Relaxed point defects in Bi2GeO5 (Cmc21)

Each is one defect in a periodic cell, named by the atoms that it adds and removes. Nearby atoms may have rearranged, and its site needn't be the most stable one. Unless it was free, the lattice is the bulk crystal's, which may come from another functional.

Ge in place of one O atom (Bi16Ge9O39, charge +2), loosely relaxed in r2SCAN:
64
Lattice="-7.8613 2.7598 5.4013 7.8613 -2.7598 5.4013 0 11.0392 0" pbc="T T T"
O -0.105 2.355 0.249
Ge -0.04 4.08 1.13
Ge -0.095 9.214 1.213
O 3.762 -0.259 2.665
O -0.1 3.368 2.921
O -0.126 8.762 2.938
O 1.322 0.785 3.546
O -1.52 6.374 3.495
O -1.648 1.13 3.635
O 1.556 6.561 3.744
Bi -5.136 7.283 3.849
Ge -0.056 1.843 3.853
Ge -0.051 7.222 3.884
Bi -5.156 12.537 3.972
Bi -2.776 4.331 4.078
Bi -2.565 9.939 4.06
Bi 5.081 1.426 4.178
Bi 5.376 7.171 4.169
Bi 2.58 9.694 4.207
Bi 2.427 4.471 4.32
O 3.919 5.669 5.223
O -3.939 8.571 5.181
O 3.767 0.053 5.344
O 3.803 2.824 5.259
O -4.011 2.852 5.314
O -3.916 5.937 5.328
O 4.04 8.411 5.335
O -3.888 11.205 5.319
O 0.096 2.304 5.611
O 7.55 4.99 5.591
O -0.143 7.812 5.606
O -1.386 4.691 6.155
O -1.425 10.297 6.184
O 6.445 7.536 6.268
O -6.302 12.486 6.317
O 5.991 1.64 6.391
O 1.59 9.972 6.434
O 1.566 4.623 6.492
Ge 0.033 3.777 6.64
Ge -0.031 9.34 6.592
Bi -5.109 9.666 6.647
Bi 5.207 3.84 6.721
Bi 2.79 6.949 6.73
Bi 5.297 -1.316 6.826
Bi 2.536 1.24 6.824
Bi -2.629 1.254 6.81
Bi -5.558 3.489 6.806
Ge -5.05 6.252 6.874
Bi -2.172 6.617 6.873
O -4.316 7.819 7.674
O -3.71 5.289 7.809
O 4.017 5.561 7.896
O 3.91 0.036 8.025
O 3.797 2.79 8.047
O 3.998 8.337 7.995
O -3.796 10.796 7.956
O -0.128 3.251 8.331
O -0.264 8.75 8.283
O -1.276 6.178 8.9
O -1.564 0.934 9.031
O 1.458 0.921 9.019
O 1.693 6.789 9.078
Ge 0.04 7.27 9.295
Ge -0.035 1.763 9.371

Ge in place of one O atom (Bi16Ge9O39, charge +4), loosely relaxed in r2SCAN:
64
Lattice="-7.8613 2.7598 5.4013 7.8613 -2.7598 5.4013 0 11.0392 0" pbc="T T T"
O -0.03 2.083 0.218
Ge -0.081 3.636 1.115
Ge -0.083 9.113 1.15
O 3.78 -0.167 2.6
O -0.13 3.269 2.866
O -0.142 8.691 2.885
O 1.286 0.735 3.565
O 1.567 6.482 3.667
O -1.694 1.148 3.774
Ge -0.074 1.779 3.938
Bi -5.17 7.263 3.911
Ge 0.055 7.285 3.969
Bi -5.171 12.476 3.966
Bi 5.221 1.584 4.101
Bi -2.818 4.217 4.127
O -1.535 6.537 4.076
Bi 5.387 7.11 4.143
Bi -2.511 9.936 4.076
Bi 2.696 9.765 4.202
Bi 2.397 4.462 4.423
O 3.947 2.915 5.24
O -3.812 8.447 5.242
O 3.989 0.083 5.319
O -4.06 2.827 5.292
O 3.93 5.618 5.349
O 4.069 8.379 5.34
O -3.897 11.125 5.321
O 0.154 2.4 5.621
O 7.542 4.871 5.56
O -3.94 5.809 5.56
O 0.158 7.909 5.686
O 6.367 1.774 6.024
O 6.442 7.43 6.229
O -1.547 4.648 6.285
Bi -2.064 6.863 6.324
O -6.346 7.138 6.263
O -1.407 10.224 6.251
O -6.293 12.402 6.276
O 1.683 10.122 6.448
O 1.492 4.69 6.571
Ge -0.049 3.84 6.705
Bi 5.123 4.049 6.749
Ge 0.088 9.438 6.682
Bi -5.076 9.59 6.681
Bi 5.277 -1.419 6.791
Bi -2.648 1.222 6.79
Bi 2.614 1.24 6.81
Bi -5.641 3.422 6.783
Bi 2.756 6.949 6.793
Ge -4.932 6.193 7.128
O -4.173 7.742 7.797
O 3.96 0.01 8.015
O 4.006 5.581 7.963
O 4.015 8.313 8.015
O -3.83 10.817 7.989
O 3.89 2.785 8.092
O -0.208 3.251 8.402
O -0.039 8.833 8.378
O -1.338 6.255 8.669
O 1.505 0.917 8.904
O -1.535 0.833 8.959
O 1.667 6.664 9.097
Ge 0.004 7.219 9.232
Ge -0.022 1.668 9.259

Ge in place of one O atom (Bi16Ge9O39, charge +6), loosely relaxed in r2SCAN:
64
Lattice="-7.8613 2.7598 5.4013 7.8613 -2.7598 5.4013 0 11.0392 0" pbc="T T T"
O 0.03 2.067 0.292
O 1.357 4.524 0.985
Ge -0.11 9.226 1.146
Ge -0.141 3.603 1.214
O 3.757 4.068 2.754
O -0.252 8.704 2.865
O -0.222 3.211 2.96
O -1.51 0.863 3.633
O 1.537 0.937 3.625
O 1.632 6.556 3.602
Ge 0.06 7.257 3.905
Bi -5.166 12.54 3.857
Ge 0.002 1.699 3.955
Bi -2.846 4.28 4.032
O -1.477 6.424 4.068
Bi 5.346 7.131 4.079
Bi -2.474 9.942 4.102
Bi 2.695 9.852 4.104
Bi 5.167 1.594 4.177
Bi 2.402 4.404 4.416
O -4.013 2.774 5.241
O 3.995 0.089 5.29
O 4.042 8.4 5.297
O -3.89 11.142 5.279
O 3.866 2.896 5.35
O 3.917 5.605 5.352
O 7.519 4.986 5.53
O 0.105 2.247 5.686
O -4.08 5.505 5.726
O 0.079 7.853 5.675
O -4.099 8.365 5.743
O 6.288 1.715 6.126
O 6.402 7.49 6.143
O -1.355 10.294 6.173
O -1.502 4.499 6.264
O -6.299 12.53 6.321
O 1.723 10.035 6.424
Bi -1.816 6.604 6.481
Ge -4.77 6.926 6.534
Bi -5.308 10.067 6.548
Ge 0.091 9.434 6.627
Bi 5.328 -1.434 6.735
Bi 2.607 1.212 6.747
Bi -5.437 3.606 6.683
Bi 2.816 7.069 6.691
Bi -2.604 1.278 6.79
Ge -0.049 3.668 6.768
Bi 5.084 4.077 6.81
O 1.48 4.561 6.836
O -3.889 10.939 7.944
O 3.996 0.035 7.984
O -3.959 2.717 7.991
O 3.903 5.59 8.001
O 4.086 8.315 7.975
O 3.76 2.838 8.108
O -0.118 8.884 8.333
O -0.218 3.167 8.481
O -1.026 6.154 8.544
Bi 2.304 4.548 8.934
O -1.568 0.829 8.993
O 1.503 0.857 8.955
O 1.758 6.806 9.186
Ge 0.078 7.324 9.235
Ge -0.024 1.591 9.348

Ge in place of one O atom (Bi16Ge9O39, charge -2), loosely relaxed in r2SCAN:
64
Lattice="-7.8613 2.7598 5.4013 7.8613 -2.7598 5.4013 0 11.0392 0" pbc="T T T"
O 0.044 2.3 0.171
O -0.081 7.782 0.215
Ge -0.001 3.908 1.09
Ge 0.001 9.3 1.204
O -0.01 8.806 2.931
Ge -0.044 3.889 3.415
O -1.582 6.583 3.628
O -1.481 0.743 3.71
O 1.507 0.72 3.738
O 1.597 6.62 3.657
Ge -0.003 7.271 3.923
Bi 5.246 1.557 4.037
Bi -5.311 7.139 4.035
Ge 0.016 1.656 4.058
Bi -2.794 4.292 4.145
Bi 2.693 4.317 4.108
Bi 5.282 7.102 4.08
Bi -2.609 9.791 4.098
Bi 2.694 9.779 4.14
Bi -5.223 12.555 4.085
O 4.007 0.037 5.344
O 3.924 2.773 5.311
O -3.967 8.366 5.29
O -3.914 11.088 5.317
O -4.028 2.776 5.383
O -4.192 5.658 5.413
O 4.068 5.675 5.366
O 4.071 8.38 5.366
O -0.053 7.784 5.659
O 0.029 1.989 5.921
O -6.467 7.626 5.937
O 6.377 1.979 5.961
O 1.531 4.511 6.323
O 6.405 7.437 6.278
O -1.509 10.12 6.321
O -6.326 12.814 6.276
O -1.588 4.416 6.376
O 1.584 10.014 6.373
Ge -0.001 3.688 6.584
Ge 0.006 9.309 6.629
Bi -2.783 6.756 6.72
Bi 2.758 6.806 6.748
Bi -5.193 9.555 6.745
Bi 2.7 1.215 6.751
Bi -2.665 1.253 6.786
Bi 5.207 3.982 6.771
Bi 5.31 -1.506 6.87
Bi -5.3 3.96 6.884
O 3.932 2.696 7.947
O -3.929 8.254 7.933
O -3.981 2.657 8.037
O -4.005 5.467 8.027
O 3.937 5.497 7.998
O 3.993 8.217 8.023
O -3.887 10.975 8.033
O 3.955 -0.08 8.069
O 0.043 3.306 8.368
O -0.032 8.822 8.37
O -1.551 6.478 8.927
O 1.533 0.891 8.962
O -1.495 0.954 8.957
O 1.531 6.55 8.951
Ge 0.036 1.745 9.268
Ge -0.031 7.253 9.286

Ge in place of one O atom (Bi16Ge9O39, charge +3, atomic moments summing to 0.7 μB), loosely relaxed in r2SCAN:
64
Lattice="-7.8613 2.7598 5.4013 7.8613 -2.7598 5.4013 0 11.0392 0" pbc="T T T"
O -0.047 2.171 0.243
Ge -0.08 3.737 1.145
Ge -0.091 9.095 1.153
O 3.737 -0.187 2.581
O -0.082 3.294 2.896
O -0.182 8.662 2.887
O 1.258 0.709 3.552
O 1.566 6.48 3.67
O -1.693 1.167 3.757
Bi 5.114 1.601 3.94
Ge -0.072 1.791 3.924
Bi -5.15 7.27 3.929
Ge 0.042 7.258 3.975
Bi -5.168 12.466 3.955
Bi -2.811 4.192 4.114
O -1.535 6.494 4.092
Bi 5.398 7.122 4.144
Bi -2.526 9.926 4.068
Bi 2.656 9.759 4.2
Bi 2.463 4.453 4.419
O 3.908 0.109 5.292
O -4.074 2.82 5.289
O 3.943 2.914 5.321
O 3.959 5.648 5.33
O -3.8 8.447 5.253
O 4.069 8.395 5.33
O -3.896 11.126 5.315
O 7.497 4.871 5.548
O -3.948 5.79 5.547
O 0.188 2.375 5.615
O 0.132 7.895 5.687
O 6.333 1.865 6.168
O 6.479 7.466 6.228
O -1.533 4.596 6.276
O -6.329 7.198 6.252
O -1.412 10.231 6.254
O -6.288 12.337 6.271
Bi -2.088 6.791 6.377
O 1.664 10.123 6.443
O 1.502 4.713 6.53
Ge -0.01 3.825 6.683
Ge 0.076 9.43 6.675
Bi -5.081 9.561 6.686
Bi 5.265 -1.371 6.755
Bi -2.659 1.225 6.794
Bi 2.604 1.241 6.812
Bi -5.697 3.423 6.757
Bi 5.196 3.959 6.782
Bi 2.779 6.934 6.775
Ge -4.948 6.143 7.124
O -4.176 7.712 7.791
O 3.957 0.013 8.008
O 4.022 5.589 7.969
O 4.035 8.322 7.995
O -3.823 10.806 7.98
O 3.882 2.77 8.129
O -0.1 3.259 8.376
O -0.036 8.838 8.376
O -1.265 6.245 8.622
O -1.543 0.874 8.981
O 1.479 0.893 8.962
O 1.706 6.697 9.126
Ge 0.034 7.224 9.234
Ge -0.028 1.708 9.295

Ge in place of one O atom (Bi16Ge9O39, charge +5, atomic moments summing to 0.8 μB), loosely relaxed in r2SCAN:
64
Lattice="-7.8613 2.7598 5.4013 7.8613 -2.7598 5.4013 0 11.0392 0" pbc="T T T"
O 0.02 2.043 0.23
O -0.25 7.65 0.176
Ge -0.118 3.595 1.118
Ge -0.097 9.132 1.182
O 3.803 -0.162 2.616
O -0.072 3.256 2.869
O -0.144 8.688 2.91
O 1.324 0.768 3.581
O 1.591 6.498 3.716
O -1.685 1.146 3.788
Bi -5.214 7.32 3.82
Bi -5.197 12.517 3.937
Ge -0.067 1.775 3.96
Ge 0.054 7.269 3.982
Bi 5.233 1.549 4.12
Bi -2.817 4.216 4.091
O -1.523 6.501 4.104
Bi 5.397 7.104 4.141
Bi -2.531 9.924 4.083
Bi 2.692 9.753 4.208
Bi 2.372 4.455 4.43
O 3.943 2.903 5.216
O 3.992 0.071 5.319
O -4.098 2.862 5.283
O 3.918 5.605 5.336
O -3.877 8.45 5.272
O 4.075 8.377 5.336
O -3.92 11.148 5.325
O -3.937 5.788 5.542
O 0.17 2.402 5.638
O 0.115 7.896 5.711
O 6.314 1.715 6.061
O -6.427 7.184 6.192
O 6.411 7.417 6.247
O -1.396 10.254 6.246
O -1.542 4.627 6.307
O -6.316 12.487 6.305
Bi -2.009 6.804 6.372
O 1.695 10.097 6.434
O 1.504 4.684 6.633
Bi -5.099 9.686 6.613
Ge -0.036 3.831 6.735
Bi 5.123 4.049 6.72
Ge 0.086 9.447 6.682
Bi 5.286 -1.429 6.799
Bi -2.615 1.218 6.795
Bi 2.612 1.245 6.783
Bi -5.601 3.44 6.822
Bi 2.764 6.975 6.757
Ge -5.004 6.272 6.917
O 4.024 5.602 7.946
O -4.209 7.559 7.857
O 3.961 0.012 8.01
O 4.014 8.322 8.016
O -3.811 10.796 7.966
O 3.893 2.788 8.068
O -0.196 3.243 8.432
O -0.047 8.857 8.384
O -1.285 6.252 8.668
O 1.496 0.887 8.872
O -1.547 0.839 8.972
O 1.697 6.7 9.096
Ge 0.029 7.247 9.238
Ge -0.016 1.648 9.263

Ge in place of one O atom (Bi16Ge9O39, charge -1, atomic moments summing to 0.7 μB), loosely relaxed in r2SCAN:
64
Lattice="-7.8613 2.7598 5.4013 7.8613 -2.7598 5.4013 0 11.0392 0" pbc="T T T"
O 0.035 2.283 0.189
O -0.067 7.776 0.219
Ge 0.001 3.897 1.081
Ge -0.002 9.303 1.2
O -0.018 8.823 2.93
Ge -0.022 3.969 3.442
O -1.566 6.563 3.612
O 1.589 6.608 3.639
O -1.503 0.808 3.71
O 1.509 0.768 3.735
Ge 0.001 7.286 3.914
Bi 5.242 1.552 4.033
Bi -5.29 7.147 4.026
Ge 0.01 1.678 4.08
Bi 2.756 4.321 4.121
Bi 5.286 7.111 4.072
Bi -2.614 9.815 4.102
Bi 2.681 9.786 4.133
Bi -5.239 12.551 4.077
Bi -2.833 4.28 4.15
O 3.991 0.041 5.337
O 3.936 2.813 5.297
O 4.028 5.637 5.327
O -3.946 8.355 5.299
O -3.923 11.1 5.318
O -4.039 2.811 5.358
O -4.101 5.611 5.357
O 4.043 8.361 5.357
O -0.054 7.795 5.651
O 0.024 2.001 5.935
O 6.352 1.941 5.999
O -6.428 7.57 5.966
O 1.531 4.511 6.324
O 6.389 7.421 6.271
O -1.511 10.133 6.323
O -6.329 12.824 6.278
O -1.589 4.421 6.375
O 1.58 10.027 6.371
Ge -0.002 3.697 6.613
Ge 0.003 9.318 6.627
Bi -2.735 6.741 6.729
Bi 5.276 -1.521 6.846
Bi -2.66 1.249 6.784
Bi 2.674 1.202 6.755
Bi 5.229 3.974 6.795
Bi 2.732 6.793 6.751
Bi -5.181 9.545 6.758
Bi -5.306 3.947 6.88
O -3.991 2.659 8.027
O 3.945 2.672 7.961
O -3.996 5.477 8.012
O 3.945 5.496 7.985
O -3.914 8.231 7.96
O 3.971 8.216 8.019
O -3.885 10.971 8.028
O 3.934 -0.081 8.064
O 0.04 3.314 8.394
O -0.031 8.815 8.365
O -1.533 6.458 8.927
O 1.521 0.889 8.955
O -1.508 0.957 8.962
O 1.54 6.537 8.957
Ge 0.028 1.743 9.278
Ge -0.022 7.251 9.287

Ge in place of one Bi atom (Bi15Ge9O40, charge +1), loosely relaxed in r2SCAN:
64
Lattice="-7.8613 2.7598 5.4013 7.8613 -2.7598 5.4013 0 11.0392 0" pbc="T T T"
O 0.114 2.254 0.17
O 0.277 8 0.229
O 1.518 10.424 1.049
Ge -0.018 3.806 1.078
Ge 0.058 9.435 1.307
O 3.807 5.293 2.629
O -3.967 2.647 2.726
O -0.016 3.335 2.817
O 0.074 8.8 2.989
O 1.608 0.946 3.213
O -1.399 6.304 3.369
O -1.373 0.877 3.5
Ge 0.108 1.773 3.689
O 1.583 6.522 3.744
Ge -0.018 7.224 3.894
Bi 5.172 1.488 4.128
Bi -2.674 4.363 4.077
Bi -5.249 7.127 4.062
Bi -2.688 9.844 4.135
Bi 2.504 4.331 4.175
Bi 5.27 6.929 4.171
Bi 2.718 9.589 4.197
Bi -5.27 12.71 4.24
O -3.771 5.868 5.085
O 3.884 2.815 5.195
O 3.93 0.014 5.32
O 3.865 5.56 5.346
O -3.978 8.447 5.348
O 0.238 2.253 5.426
O 4.017 8.276 5.368
O -3.846 11.268 5.366
O -4.284 3.217 5.484
O -0.264 7.724 5.613
O -6.474 7.542 6.15
O 6.242 1.708 6.182
O -1.495 4.54 6.186
O 1.528 9.96 6.236
O 1.522 4.589 6.345
O -1.501 10.132 6.334
O 6.353 7.359 6.356
Ge 0.009 3.721 6.506
Ge -0.021 9.233 6.592
Bi 5.178 3.958 6.694
Bi 2.658 1.163 6.805
Bi -2.797 6.632 6.811
Bi 2.653 6.766 6.847
Bi -5.214 9.493 6.836
Bi 5.241 -1.558 6.88
Bi -2.484 1.075 6.904
Ge -5.032 3.537 7.142
O -4.172 5.101 7.715
O 3.933 2.65 7.893
O 3.948 5.452 8.032
O -3.934 2.454 8.071
O 3.936 8.198 8.058
O -3.79 10.818 8.063
O -0.093 3.145 8.213
O -0.012 8.769 8.324
O 1.463 0.838 8.847
O 1.523 6.475 8.983
O -1.509 0.824 9.061
Ge 0.004 1.684 9.277
O -1.541 6.512 9.281
Ge 0.022 7.288 9.373

Ge in place of one Bi atom (Bi15Ge9O40, charge -1), loosely relaxed in r2SCAN:
64
Lattice="-7.8613 2.7598 5.4013 7.8613 -2.7598 5.4013 0 11.0392 0" pbc="T T T"
O -0.134 2.287 0.183
O -0.084 7.714 0.222
Ge 0.012 3.77 1.199
Ge -0.011 9.264 1.177
O 0.06 3.24 2.926
O -0.037 8.771 2.921
O -1.458 0.887 3.536
O -1.509 6.427 3.562
O 1.521 6.438 3.595
O 1.607 0.97 3.871
Ge 0.038 1.713 3.909
Ge -0.003 7.242 3.891
Bi 5.225 1.522 4.079
Bi -2.673 4.3 4.094
Bi 2.665 4.277 4.068
Bi -5.196 7.047 4.111
Bi 5.189 7.063 4.085
Bi -2.666 9.833 4.092
Bi 2.615 9.878 4.065
Bi -5.247 12.678 4.206
O -3.835 5.7 5.248
O 3.94 0.048 5.321
O 3.963 2.823 5.281
O 3.922 5.581 5.302
O -3.967 8.409 5.307
O 3.933 8.351 5.305
O -3.899 11.162 5.303
O -3.957 2.94 5.384
O -0.143 2.278 5.625
O -0.022 7.77 5.62
O -6.371 7.39 6.249
O 6.342 1.833 6.341
O 1.536 4.552 6.253
O -1.495 4.668 6.278
O 6.352 7.349 6.258
O -1.512 10.128 6.306
O 1.533 10.076 6.295
O -6.303 12.712 6.313
Ge -0.007 3.803 6.579
Ge -0.001 9.302 6.601
Bi 5.188 -1.525 6.791
Bi -2.668 1.249 6.8
Bi 2.66 1.196 6.769
Bi 5.221 3.953 6.792
Bi -2.635 6.741 6.774
Bi 2.683 6.746 6.783
Bi -5.209 9.522 6.793
Ge -4.994 3.975 6.917
O -3.868 5.375 7.942
O 3.916 -0.071 8.035
O -3.963 2.73 8.008
O 3.933 2.664 7.985
O 3.924 5.434 8.019
O -3.963 8.196 8.002
O 3.951 8.18 8.001
O -3.925 10.97 8.002
O -0.015 3.284 8.309
O -0.016 8.768 8.33
O 1.477 0.923 8.939
O -1.539 0.934 8.962
O -1.511 6.397 8.971
O 1.526 6.449 8.983
Ge -0.02 1.747 9.283
Ge -0.006 7.226 9.289

One interstitial F atom (Bi16FGe8O40, charge -1), loosely relaxed in r2SCAN:
65
Lattice="-7.8613 2.7598 5.4013 7.8613 -2.7598 5.4013 0 11.0392 0" pbc="T T T"
O -0.097 7.844 0.099
O 0.006 2.312 0.252
Ge 0.003 3.91 1.213
Ge -0.014 9.276 1.196
F 0.013 6.012 2.167
O 0.036 3.319 2.929
O -0.019 8.664 2.89
O 1.501 0.928 3.566
O -1.533 0.978 3.572
Ge 0.007 7.09 3.842
Ge -0.002 1.768 3.868
O -1.681 6.536 3.953
O 1.704 6.564 3.95
Bi 5.191 1.515 4.058
Bi -2.656 4.327 4.09
Bi 2.691 4.331 4.092
Bi -5.226 7.066 4.057
Bi 5.247 7.089 4.096
Bi -2.685 9.782 4.069
Bi 2.633 9.789 4.077
Bi -5.222 12.571 4.095
O 3.888 0.084 5.284
O -3.943 2.817 5.308
O 3.975 2.852 5.3
O -3.965 5.562 5.303
O 4.009 5.562 5.334
O -3.975 8.374 5.298
O 3.956 8.361 5.309
O -3.949 11.094 5.32
O -0.004 2.263 5.61
O -0.002 7.773 5.614
O 6.253 1.735 6.238
O -6.263 7.279 6.208
O 1.495 10.153 6.225
O -1.533 4.565 6.304
O 1.536 4.568 6.314
O 6.351 7.389 6.322
O -1.536 10.129 6.257
O -6.345 12.833 6.306
Ge -0.012 9.304 6.524
Ge 0.004 3.782 6.601
Bi -2.625 6.716 6.718
Bi 2.658 6.739 6.719
Bi 5.214 -1.519 6.805
Bi -2.673 1.216 6.763
Bi 2.642 1.215 6.772
Bi -5.219 3.992 6.784
Bi 5.237 3.95 6.801
Bi -5.217 9.469 6.815
O 3.882 -0.079 8
O -3.962 2.671 8.001
O 3.941 2.671 7.997
O -3.93 5.441 7.985
O 3.936 5.454 8.001
O -3.915 8.208 8.008
O 3.932 8.219 8.006
O -3.903 10.956 8.008
O 0.004 3.263 8.33
O 0.014 8.825 8.271
O -1.485 6.412 8.875
O 1.508 0.929 9.009
O -1.526 0.953 9.023
O 1.527 6.466 8.95
Ge -0.002 7.274 9.207
Ge -0.001 1.751 9.345
